Relaxed structures: P-31m Ta2N(11-2-1) on P42/mnm TaO2(110)

2 cells of Ta2N(11-2-1) on 5 of TaO2(110), with [1-100] along [1-1-2]; the film is strained by −1.0% and −1.3% in the plane and +1.0% along its normal. The learned potential PET-MAD placed the film on the substrate, for up to three pairs of terminations. DFT then relaxed up to 6 Å on each side of the interface, with the rest of the substrate held and the rest of the film rigid, and the same atoms of each slab alone.

The interface (30 N, 80 O and 100 Ta atoms), relaxed in r2SCAN+rVV10:
210
Lattice="-5.7068 6.9976 0 -8.5602 -6.9976 0 0 0 38.4" pbc="T T F"
O -8.555 -6.994 6.605
O -11.408 0.003 6.605
O -8.555 0.003 6.605
O -5.702 0.003 6.605
O -2.848 0.004 6.605
O -9.981 -4.92 7.737
O -7.127 -4.92 7.737
O -9.981 -2.098 7.718
O -7.128 -2.098 7.718
O -4.274 -2.098 7.718
O -9.981 2.078 7.737
O -7.127 2.078 7.737
O -4.274 2.078 7.737
O -7.128 4.9 7.718
O -4.274 4.9 7.718
Ta -12.834 -0.012 7.858
Ta -9.981 -0.012 7.858
Ta -7.128 -0.012 7.858
Ta -4.274 -0.012 7.858
Ta -1.421 -0.012 7.858
Ta -11.402 -3.507 8.176
Ta -8.549 -3.507 8.176
Ta -5.696 -3.507 8.176
Ta -8.549 3.491 8.176
Ta -5.696 3.491 8.176
O -11.411 -0.009 9.347
O -8.557 -0.009 9.347
O -5.704 -0.009 9.347
O -2.851 -0.009 9.347
O -5.704 6.989 9.347
O -8.561 -3.496 10.023
O -5.708 -3.496 10.023
O -8.561 3.501 10.023
O -5.708 3.501 10.023
O -2.854 3.501 10.023
O -7.137 -5.493 11.425
O -12.841 -1.505 11.43
O -9.987 -1.505 11.43
O -7.134 -1.505 11.43
O -4.28 -1.505 11.43
O -9.991 1.504 11.425
O -7.137 1.504 11.425
O -4.284 1.504 11.425
O -1.43 1.505 11.425
O -7.134 5.492 11.43
Ta -11.414 -0.001 11.486
Ta -8.56 -0.001 11.486
Ta -5.707 -0.001 11.486
Ta -2.853 -0.001 11.486
Ta -5.707 6.996 11.486
Ta -9.985 -3.5 11.567
Ta -7.132 -3.5 11.567
Ta -9.985 3.498 11.567
Ta -7.132 3.498 11.567
Ta -4.278 3.498 11.567
O -8.56 -3.499 13.015
O -5.707 -3.499 13.015
O -8.56 3.499 13.015
O -5.707 3.499 13.015
O -2.853 3.499 13.015
O -11.414 0 13.511
O -8.56 0 13.511
O -5.707 0 13.511
O -2.853 0 13.511
O 0 0 13.511
O -7.093 -5.105 14.873
O -10.019 -4.928 14.909
O -10.025 -2.057 14.917
O -7.163 -1.923 14.908
O -7.213 1.908 14.901
O -4.238 2.021 14.935
O -4.273 4.936 14.88
O -7.117 5.121 14.932
Ta -8.409 -3.508 15.016
O -4.26 -2.032 14.986
Ta -12.902 -0.054 14.98
Ta -4.291 -0.063 15.035
Ta -9.898 0.049 14.995
O -9.994 2.027 14.976
Ta -2.885 3.51 15.038
Ta -5.819 -3.505 15.108
Ta -6.917 0.001 15.077
Ta -1.614 0.069 15.059
Ta -8.437 3.515 15.091
Ta -5.833 3.483 15.056
O -11.405 -0.059 16.165
O -8.591 -6.931 16.257
O -8.53 -0.037 16.297
O -2.905 0.134 16.529
O -5.638 -0.058 16.581
O -8.906 -3.497 16.918
O -8.847 3.504 17.047
O -2.913 3.523 17.032
O -5.364 3.558 16.993
O -5.488 -3.484 17.113
Ta -7.099 3.519 17.848
Ta -7.229 -3.634 17.918
O -7.015 1.491 18.117
O -7.217 5.595 18.081
O -7.143 -5.564 18.244
O -9.864 -1.317 18.215
O -12.906 -1.22 18.185
O -9.971 1.278 18.183
O -7.155 -1.575 18.31
O -1.438 1.474 18.355
Ta -10.111 -3.223 18.468
Ta -4.161 3.8 18.644
Ta -8.359 0.027 18.686
Ta -2.954 -0.003 18.724
Ta -5.627 -0.043 18.815
Ta -0.132 0.042 18.756
O -4.313 1.678 18.832
Ta -10.002 3.185 18.793
O -4.221 -1.695 19.023
Ta -11.381 -0.042 18.992
O -5.945 3.976 19.391
O -8.235 3.147 19.462
O -8.522 -3.525 19.567
O -6.068 -3.506 19.658
O -2.557 3.129 20.162
Ta -7.365 -2.408 21.023
Ta -4.081 1.75 20.994
Ta -4.315 -1.687 21.307
Ta -9.474 -0.162 21.253
Ta -1.835 -0.224 21.279
Ta -11.191 2.305 21.312
Ta -5.787 4.397 21.308
N -6.121 2.33 21.395
N -7.906 4.769 21.383
Ta -9.514 -4.39 21.529
Ta -11.526 -2.191 21.52
N -9.394 -2.224 21.481
Ta -13.302 0.266 21.512
Ta -6.559 0.284 21.487
Ta -8.282 2.707 21.466
N -7.501 -4.593 21.552
N -2.496 1.439 22.433
N -9.677 1.487 22.552
Ta -4 0.219 23.488
Ta -5.91 2.506 23.525
Ta -7.348 -4.459 23.595
Ta -9.231 -2.136 23.557
N -4.246 -1.868 23.637
Ta -11.125 0.218 23.605
Ta -7.817 4.843 23.552
N -11.368 -1.916 23.685
N -13.237 0.392 23.724
N -6.133 0.386 23.684
Ta -6.329 -1.696 23.804
Ta -3.027 2.946 23.837
Ta -1.077 0.626 23.88
Ta -8.256 0.66 23.896
Ta -10.116 3.031 23.876
Ta -4.899 5.301 23.93
N -7.78 -2.876 24.914
N -6.36 4.096 24.909
Ta -9.257 -4.077 25.904
Ta -11.16 -1.764 25.875
Ta -4.014 -1.728 25.852
Ta -13.059 0.582 25.895
Ta -5.919 0.578 25.858
Ta -7.825 2.914 25.889
N -8.035 0.801 26.045
N -0.908 0.804 26.039
N -9.936 3.142 26.048
N -2.804 3.12 26.011
Ta -6.34 -3.645 26.244
Ta -8.244 -1.317 26.244
Ta -10.141 1.019 26.244
Ta -3.008 1.019 26.244
Ta -4.913 3.353 26.244
Ta -6.817 5.681 26.244
N -11.605 -0.166 27.22
N -4.471 -0.167 27.22
Ta -9.271 -6.054 28.214
Ta -11.189 -3.703 28.213
Ta -13.047 -1.352 28.239
Ta -5.913 -1.352 28.239
Ta -7.845 0.944 28.214
Ta -9.762 3.294 28.213
N -6.149 -3.467 28.423
N -8.032 -1.157 28.422
N -4.723 3.53 28.423
N -6.606 5.84 28.422
Ta -8.254 -3.263 28.634
Ta -10.148 -0.913 28.583
Ta -3.015 -0.913 28.583
Ta -12.039 1.405 28.583
Ta -4.906 1.405 28.583
Ta -6.827 3.735 28.634
N -9.762 -4.497 29.526
N -8.335 2.5 29.526
Ta -9.828 1.284 30.472
Ta -2.695 1.284 30.472
Ta -5.995 -3.372 30.607
Ta -7.909 -1.02 30.602
Ta -4.569 3.626 30.607
Ta -6.482 5.977 30.602
Ta -8.292 -5.275 30.786
Ta -10.229 -2.896 30.78
Ta -6.865 1.723 30.786
Ta -8.802 4.102 30.78
N -10.027 -0.807 30.908
N -2.894 -0.807 30.908
Ta -12.146 -0.612 30.878
Ta -5.012 -0.612 30.878
N -11.915 1.504 30.913
N -4.782 1.504 30.913
N -6.413 -1.76 31.717
N -4.986 5.238 31.717

The strained slab of P-31m Ta2N(11-2-1) alone (30 N and 60 Ta atoms), relaxed in r2SCAN+rVV10:
90
Lattice="-5.7068 6.9976 0 -8.5602 -6.9976 0 0 0 24" pbc="T T F"
N -7.678 -4.54 6.706
N -9.584 -2.202 6.707
N -6.252 2.458 6.706
N -8.158 4.796 6.707
Ta -7.436 -2.394 6.891
Ta -9.33 -0.147 6.874
Ta -2.196 -0.147 6.874
Ta -11.322 2.296 6.873
Ta -4.189 2.296 6.873
Ta -6.009 4.604 6.891
Ta -11.697 -2.006 7.127
Ta -4.564 -2.006 7.127
Ta -13.617 0.347 7.127
Ta -6.483 0.347 7.127
Ta -9.74 -4.276 7.159
Ta -8.313 2.721 7.159
N -9.802 1.504 8.063
N -2.669 1.504 8.063
Ta -7.546 -4.406 9.059
Ta -9.428 -2.099 9.059
Ta -11.291 0.287 9.072
Ta -4.157 0.287 9.071
Ta -6.119 2.592 9.059
Ta -8.001 4.899 9.059
N -11.551 -1.821 9.236
N -4.418 -1.821 9.236
N -13.407 0.454 9.235
N -6.273 0.454 9.235
Ta -8.393 0.711 9.445
Ta -1.259 0.711 9.445
Ta -10.296 3.046 9.445
Ta -3.163 3.046 9.445
Ta -6.515 -1.639 9.471
Ta -5.088 5.359 9.471
N -7.975 -2.834 10.428
N -6.548 4.163 10.428
Ta -9.427 -4.02 11.426
Ta -11.322 -1.672 11.403
Ta -4.189 -1.672 11.403
Ta -13.216 0.65 11.401
Ta -6.083 0.65 11.401
Ta -8 2.977 11.426
N -8.204 0.864 11.591
N -1.071 0.864 11.591
N -10.109 3.2 11.59
N -2.975 3.2 11.59
Ta -6.516 -3.583 11.78
Ta -8.419 -1.255 11.779
Ta -10.317 1.081 11.78
Ta -3.184 1.081 11.78
Ta -5.089 3.415 11.78
Ta -6.993 5.743 11.779
N -11.781 -0.105 12.755
N -4.647 -0.105 12.755
Ta -8.02 1.005 13.75
Ta -0.887 1.005 13.75
Ta -9.938 3.356 13.749
Ta -2.804 3.356 13.749
Ta -6.089 -1.29 13.774
Ta -4.663 5.707 13.774
N -6.325 -3.406 13.958
N -8.208 -1.096 13.958
N -4.898 3.592 13.958
N -6.781 5.902 13.958
Ta -10.324 -0.851 14.118
Ta -3.191 -0.851 14.118
Ta -12.215 1.467 14.119
Ta -5.081 1.467 14.119
Ta -8.43 -3.201 14.17
Ta -7.003 3.796 14.17
N -9.938 -4.435 15.061
N -8.511 2.562 15.061
Ta -10.004 1.346 16.008
Ta -2.87 1.346 16.008
Ta -6.171 -3.31 16.142
Ta -8.085 -0.958 16.138
Ta -4.744 3.687 16.142
Ta -6.658 6.039 16.138
Ta -8.468 -5.213 16.321
Ta -10.404 -2.834 16.315
Ta -7.041 1.785 16.321
Ta -8.978 4.163 16.315
N -10.203 -0.746 16.444
N -3.069 -0.745 16.444
Ta -12.321 -0.55 16.413
Ta -5.188 -0.55 16.413
N -12.091 1.565 16.448
N -4.958 1.565 16.448
N -6.589 -1.698 17.253
N -5.162 5.299 17.253

The interface (30 N, 80 O and 100 Ta atoms), relaxed in r2SCAN+rVV10:
210
Lattice="-5.7068 6.9976 0 -8.5602 -6.9976 0 0 0 38.4" pbc="T T F"
O -8.555 -6.994 6.966
O -11.408 0.003 6.966
O -8.555 0.003 6.966
O -5.702 0.003 6.966
O -2.848 0.004 6.966
O -9.981 -4.92 8.099
O -7.127 -4.92 8.099
O -9.981 -2.098 8.08
O -7.128 -2.098 8.08
O -4.274 -2.098 8.08
O -9.981 2.078 8.099
O -7.127 2.078 8.099
O -4.274 2.078 8.099
O -7.128 4.9 8.08
O -4.274 4.9 8.08
Ta -12.834 -0.012 8.22
Ta -9.981 -0.012 8.22
Ta -7.128 -0.012 8.22
Ta -4.274 -0.012 8.22
Ta -1.421 -0.012 8.22
Ta -11.402 -3.507 8.538
Ta -8.549 -3.507 8.538
Ta -5.696 -3.507 8.538
Ta -8.549 3.491 8.538
Ta -5.696 3.491 8.538
O -11.411 -0.009 9.709
O -8.557 -0.009 9.709
O -5.704 -0.009 9.709
O -2.851 -0.009 9.709
O -5.704 6.989 9.709
O -8.561 -3.496 10.385
O -5.708 -3.496 10.385
O -8.561 3.501 10.385
O -5.708 3.501 10.385
O -2.854 3.501 10.385
O -7.137 -5.493 11.787
O -12.841 -1.505 11.791
O -9.987 -1.505 11.791
O -7.134 -1.505 11.791
O -4.28 -1.505 11.791
Ta -11.414 -0.001 11.848
Ta -8.56 -0.001 11.848
Ta -5.707 -0.001 11.848
Ta -2.853 -0.001 11.848
O -9.991 1.504 11.787
O -7.137 1.504 11.787
O -4.284 1.504 11.787
O -1.43 1.505 11.787
O -7.134 5.492 11.791
Ta -5.707 6.996 11.848
Ta -9.985 -3.5 11.928
Ta -7.132 -3.5 11.928
Ta -9.985 3.498 11.928
Ta -7.132 3.498 11.928
Ta -4.278 3.498 11.928
O -8.56 -3.499 13.377
O -5.707 -3.499 13.377
O -8.56 3.499 13.377
O -5.707 3.499 13.377
O -2.853 3.499 13.377
O -11.414 0 13.873
O -8.56 0 13.873
O -5.707 0 13.873
O -2.853 0 13.873
O 0 0 13.873
O -9.975 -5.047 15.279
O -7.122 -4.965 15.335
Ta -8.664 -3.493 15.338
O -10.031 -1.956 15.296
O -7.108 -2.037 15.289
O -4.25 -1.884 15.302
Ta -12.761 0.063 15.33
O -10.059 1.905 15.284
O -7.105 2.01 15.317
O -4.316 2.072 15.315
O -4.322 4.943 15.318
O -7.136 4.952 15.27
Ta -11.327 -3.494 15.369
Ta -5.566 -3.476 15.407
Ta -7.17 -0.058 15.404
Ta -1.496 -0.057 15.383
Ta -9.779 0.004 15.444
Ta -4.456 0.053 15.393
Ta -8.671 3.481 15.448
Ta -5.749 3.502 15.395
O -5.696 6.982 16.532
O -11.435 -0.075 16.729
O -2.881 0.057 16.652
O -5.732 0.074 16.89
O -8.516 -0.101 16.993
O -8.525 -3.409 17.282
O -6.019 -3.403 17.344
O -2.902 3.457 17.326
O -8.222 3.51 17.414
O -5.692 3.478 17.383
Ta -4.284 -3.473 18.284
O -9.992 1.576 18.303
O -4.331 -1.462 18.477
O -7.104 5.672 18.63
Ta -9.943 -3.696 18.732
O -12.855 -1.461 18.681
O -4.331 1.462 18.659
O -1.386 1.329 18.837
Ta -4.28 3.524 18.844
O -7.302 -5.553 18.875
Ta -7.31 -3.494 18.857
Ta -11.433 0.044 18.89
O -10.035 -1.579 19.003
Ta -5.71 0.001 18.961
Ta -6.935 3.736 18.981
O -7.202 -1.416 19.15
Ta -8.831 0.072 19.105
Ta -2.941 -0.04 19.272
O -7.125 1.506 19.32
Ta -5.693 6.854 19.57
O -5.577 -3.773 19.862
O -8.758 3.678 19.89
O -11.306 -3.598 20.236
O -8.739 -3.644 20.431
N -10.374 0.6 20.627
O -5.386 3.148 20.567
N -3.262 0.972 20.944
Ta -6.67 1.889 21.575
Ta -10.075 -2.593 21.721
Ta -8.612 4.437 21.72
Ta -11.88 -0.272 21.784
Ta -4.774 -0.247 21.762
N -14.025 -0.09 21.771
Ta -10.948 2.536 21.786
Ta -7.997 -4.999 21.886
N -4.995 -2.361 21.917
N -6.925 -0.109 21.875
N -12.123 -2.302 22.042
Ta -5.665 4.843 22.031
Ta -9.029 0.103 22.108
Ta -1.866 0.107 22.076
Ta -3.728 2.548 22.063
Ta -7.046 -2.121 22.287
N -7.127 3.585 22.941
N -8.571 -3.331 23.042
Ta -8.616 2.424 23.944
Ta -10.027 -4.585 24.018
Ta -4.829 -2.262 24.071
Ta -11.952 -2.246 24.127
Ta -13.869 0.032 24.064
Ta -6.736 0.093 24.066
N -1.707 0.3 24.244
N -10.715 2.623 24.176
N -3.598 2.61 24.208
N -8.85 0.315 24.255
Ta -7.104 -4.141 24.412
Ta -9.084 -1.803 24.437
Ta -10.966 0.549 24.393
Ta -3.809 0.506 24.424
Ta -5.729 2.827 24.384
Ta -7.597 5.159 24.41
N -12.392 -0.658 25.432
N -5.27 -0.68 25.419
Ta -6.731 -1.862 26.39
Ta -8.63 0.471 26.385
Ta -1.496 0.471 26.385
Ta -10.538 2.803 26.385
Ta -3.404 2.803 26.385
Ta -5.304 5.136 26.39
N -6.943 -3.977 26.574
N -8.842 -1.651 26.575
N -5.516 3.02 26.574
N -7.415 5.346 26.575
Ta -9.046 -3.766 26.764
Ta -10.952 -1.432 26.764
Ta -3.818 -1.432 26.764
Ta -12.855 0.896 26.764
Ta -5.722 0.896 26.764
Ta -7.62 3.231 26.764
N -9.082 2.047 27.739
N -1.949 2.046 27.739
Ta -6.758 -3.827 28.726
Ta -8.656 -1.501 28.724
Ta -10.538 0.851 28.72
Ta -3.404 0.851 28.72
Ta -5.332 3.17 28.726
Ta -7.23 5.497 28.724
N -10.773 -1.256 28.954
N -3.639 -1.256 28.954
N -12.648 1.045 28.954
N -5.514 1.045 28.954
Ta -9.064 -5.715 29.103
Ta -10.965 -3.387 29.106
Ta -12.892 -1.071 29.125
Ta -5.758 -1.071 29.125
Ta -7.638 1.283 29.103
Ta -9.538 3.611 29.106
N -7.242 -2.283 30.076
N -5.816 4.714 30.076
Ta -8.748 -3.513 30.993
Ta -7.321 3.484 30.993
Ta -10.563 -1.159 31.054
Ta -3.43 -1.159 31.054
Ta -12.513 1.23 31.054
Ta -5.379 1.23 31.054
Ta -9.61 1.611 31.256
Ta -2.477 1.611 31.256
N -8.931 -5.625 31.409
N -10.853 -3.272 31.415
Ta -5.796 -3.072 31.382
Ta -7.727 -0.705 31.377
N -7.504 1.373 31.409
N -9.427 3.726 31.415
Ta -4.369 3.925 31.382
Ta -6.301 6.293 31.377

The strained slab of P-31m Ta2N(11-2-1) alone (30 N and 60 Ta atoms), relaxed in r2SCAN+rVV10:
90
Lattice="-5.7068 6.9976 0 -8.5602 -6.9976 0 0 0 24" pbc="T T F"
N -10.484 0.804 6.725
N -3.35 0.804 6.725
N -12.152 -2.503 7.544
N -5.019 -2.503 7.544
N -14.054 -0.172 7.545
N -6.92 -0.172 7.545
Ta -11.901 -0.356 7.587
Ta -4.768 -0.356 7.587
Ta -8.062 -5.109 7.768
Ta -10.079 -2.636 7.767
Ta -6.636 1.889 7.768
Ta -8.652 4.362 7.767
Ta -9.038 0.045 7.866
Ta -1.905 0.045 7.866
Ta -10.937 2.373 7.865
Ta -3.803 2.373 7.865
Ta -7.072 -2.239 7.982
Ta -5.645 4.759 7.982
N -8.55 -3.447 8.924
N -7.123 3.551 8.924
Ta -10.051 -4.674 9.874
Ta -12.018 -2.363 9.885
Ta -4.884 -2.363 9.885
Ta -13.888 -0.069 9.884
Ta -6.755 -0.069 9.884
Ta -8.624 2.324 9.874
N -8.873 0.218 10.042
N -1.74 0.218 10.042
N -10.735 2.5 10.041
N -3.602 2.5 10.041
Ta -10.972 0.405 10.22
Ta -3.839 0.405 10.22
Ta -7.128 -4.222 10.272
Ta -9.023 -1.897 10.272
Ta -5.702 2.776 10.272
Ta -7.596 5.1 10.272
N -12.414 -0.777 11.25
N -5.281 -0.777 11.25
Ta -6.736 -1.96 12.228
Ta -8.634 0.373 12.224
Ta -1.501 0.373 12.224
Ta -10.543 2.705 12.224
Ta -3.409 2.705 12.224
Ta -5.309 5.037 12.228
N -6.948 -4.075 12.413
N -8.847 -1.749 12.413
N -5.521 2.922 12.413
N -7.42 5.248 12.413
Ta -9.051 -3.865 12.602
Ta -10.957 -1.531 12.603
Ta -3.823 -1.531 12.603
Ta -12.86 0.797 12.602
Ta -5.727 0.797 12.602
Ta -7.625 3.133 12.602
N -9.087 1.948 13.578
N -1.954 1.948 13.578
Ta -6.763 -3.926 14.564
Ta -8.661 -1.599 14.562
Ta -10.543 0.752 14.558
Ta -3.409 0.752 14.558
Ta -5.337 3.072 14.564
Ta -7.235 5.399 14.562
N -10.777 -1.354 14.792
N -3.644 -1.355 14.792
N -12.652 0.947 14.793
N -5.519 0.947 14.793
Ta -9.069 -5.813 14.942
Ta -10.97 -3.485 14.944
Ta -7.642 1.184 14.942
Ta -9.543 3.512 14.944
Ta -12.897 -1.169 14.963
Ta -5.763 -1.169 14.963
N -7.247 -2.382 15.914
N -5.821 4.616 15.914
Ta -8.752 -3.611 16.832
Ta -7.326 3.386 16.832
Ta -10.568 -1.257 16.893
Ta -3.434 -1.257 16.893
Ta -12.518 1.132 16.892
Ta -5.384 1.132 16.892
Ta -9.615 1.513 17.094
Ta -2.481 1.513 17.094
N -8.936 -5.723 17.247
Ta -5.801 -3.171 17.22
Ta -7.732 -0.803 17.215
N -7.509 1.274 17.247
Ta -4.374 3.827 17.22
Ta -6.306 6.194 17.215
N -10.858 -3.37 17.253
N -9.431 3.628 17.253
